Relaxed structures: P-3m1 SnS2(0001) on R-3m Bi2Se3(0001)

4 cells of SnS2(0001) on 3 of Bi2Se3(0001), with [2-1-10] along [10-10]; the film is strained by −2.0% and −2.0% in the plane and +1.9% along its normal. The learned potential PET-MAD placed the film on the substrate, for up to three pairs of terminations. DFT then relaxed up to 6 Å on each side of the interface, with the rest of the substrate held and the rest of the film rigid, and the same atoms of each slab alone.

The interface (18 Bi, 32 S, 27 Se and 16 Sn atoms), relaxed in r2SCAN+rVV10:
93
Lattice="0 7.1838 0 -6.2213 -3.5919 0 0 0 64" pbc="T T F"
Se -6.213 -3.585 6.664
Se -4.139 0.007 6.664
Se -2.066 3.599 6.664
Bi -4.141 -2.388 8.202
Bi -6.215 1.204 8.202
Bi -2.067 1.204 8.202
Se -6.216 -1.194 10.139
Se -2.069 -1.194 10.139
Se -4.143 2.398 10.139
Bi -4.148 0 12.058
Bi 0 0 12.058
Bi -2.074 3.592 12.058
Se -4.148 -2.395 13.617
Se -2.074 1.197 13.617
Se 0 4.789 13.617
Se -2.074 -1.197 16.363
Se -4.148 2.395 16.363
Se 0 2.395 16.363
Bi -4.148 0 17.922
Bi 0 0 17.922
Bi -2.074 3.592 17.922
Se -4.148 -2.395 19.858
Se -2.074 1.197 19.858
Se 0 4.789 19.858
Bi -2.074 -1.197 21.793
Bi -4.148 2.395 21.793
Bi 0 2.395 21.793
Se -4.148 0 23.352
Se 0 0 23.352
Se -2.074 3.592 23.352
Se -4.148 -2.395 26.098
Se -2.074 1.197 26.098
Se 0 4.789 26.098
Bi -2.074 -1.197 27.657
Bi -4.148 2.395 27.657
Bi 0 2.395 27.657
Se -4.148 -0.003 29.582
Se -0.002 0.001 29.582
Se -2.077 3.59 29.593
Bi -2.079 1.197 31.51
Bi -4.149 4.784 31.511
Bi -0.005 4.786 31.507
Se -0.017 2.404 33.05
Se -4.139 2.398 33.057
Se -2.074 5.968 33.053
S -5.283 -1.83 36.327
S -2.187 -0.001 36.325
S -5.318 1.77 36.321
S -2.187 3.573 36.308
Sn -3.221 -1.815 37.809
Sn -0.114 -0.02 37.819
Sn -3.228 1.78 37.804
Sn -0.116 3.568 37.805
S -4.263 -0.019 39.295
S -1.151 1.782 39.297
S -4.258 3.567 39.3
S -1.156 5.366 39.3
S -5.305 -1.819 42.37
S -2.195 -0.023 42.37
S -5.305 1.773 42.37
S -2.195 3.569 42.37
Sn -3.233 -1.819 43.861
Sn -0.122 -0.023 43.861
Sn -3.233 1.773 43.861
Sn -0.122 3.569 43.861
S -4.271 -0.024 45.35
S -1.16 1.772 45.35
S -4.271 3.568 45.35
S -1.16 5.364 45.35
S -5.305 -1.819 48.413
S -2.195 -0.023 48.413
S -5.305 1.773 48.413
S -2.195 3.569 48.413
Sn -3.233 -1.819 49.904
Sn -0.122 -0.023 49.904
Sn -3.233 1.773 49.904
Sn -0.122 3.569 49.904
S -4.271 -0.024 51.393
S -1.16 1.772 51.393
S -4.271 3.568 51.393
S -1.16 5.364 51.393
S -5.305 -1.819 54.429
S -2.194 -0.023 54.429
S -5.305 1.773 54.429
S -2.194 3.569 54.429
Sn -3.23 -1.819 55.918
Sn -0.119 -0.023 55.918
Sn -3.23 1.773 55.918
Sn -0.119 3.569 55.918
S -4.268 -0.024 57.408
S -1.157 1.772 57.408
S -4.268 3.568 57.408
S -1.157 5.364 57.408

The strained slab of P-3m1 SnS2(0001) alone (32 S and 16 Sn atoms), relaxed in r2SCAN+rVV10:
48
Lattice="0 7.1838 0 -6.2213 -3.5919 0 0 0 34.56" pbc="T T F"
S -5.303 -1.816 6.755
S -2.192 -0.022 6.754
S -5.304 1.776 6.754
S -2.192 3.572 6.754
Sn -3.228 -1.816 8.245
Sn -0.117 -0.02 8.245
Sn -3.228 1.776 8.244
Sn -0.117 3.572 8.245
S -4.267 -0.022 9.733
S -1.156 1.775 9.734
S -4.265 3.57 9.734
S -1.157 5.366 9.734
S -5.312 -1.825 12.768
S -2.202 -0.03 12.768
S -5.312 1.766 12.768
S -2.202 3.562 12.768
Sn -3.24 -1.826 14.259
Sn -0.129 -0.03 14.259
Sn -3.24 1.766 14.259
Sn -0.129 3.562 14.259
S -4.278 -0.03 15.748
S -1.167 1.766 15.748
S -4.278 3.562 15.748
S -1.167 5.358 15.748
S -5.312 -1.825 18.811
S -2.202 -0.03 18.811
S -5.312 1.766 18.811
S -2.202 3.562 18.811
Sn -3.24 -1.826 20.302
Sn -0.129 -0.03 20.302
Sn -3.24 1.766 20.302
Sn -0.129 3.562 20.302
S -4.278 -0.03 21.791
S -1.167 1.766 21.791
S -4.278 3.562 21.791
S -1.167 5.358 21.791
S -5.312 -1.825 24.827
S -2.201 -0.029 24.827
S -5.312 1.767 24.827
S -2.201 3.563 24.827
Sn -3.237 -1.825 26.317
Sn -0.127 -0.029 26.317
Sn -3.237 1.767 26.317
Sn -0.127 3.563 26.317
S -4.275 -0.03 27.806
S -1.165 1.766 27.806
S -4.275 3.562 27.806
S -1.165 5.358 27.806
